Relaxed crystal structures

V7Ge (Im-3m), relaxed in r2SCAN:
{"group": "Im-3m", "cell": {"a": 5.96}, "sites": [["Ge", "2a", 0, 0, 0], ["V", "6b", 0, 0.5, 0.5], ["V", "8c", 0.25, 0.25, 0.25]]}
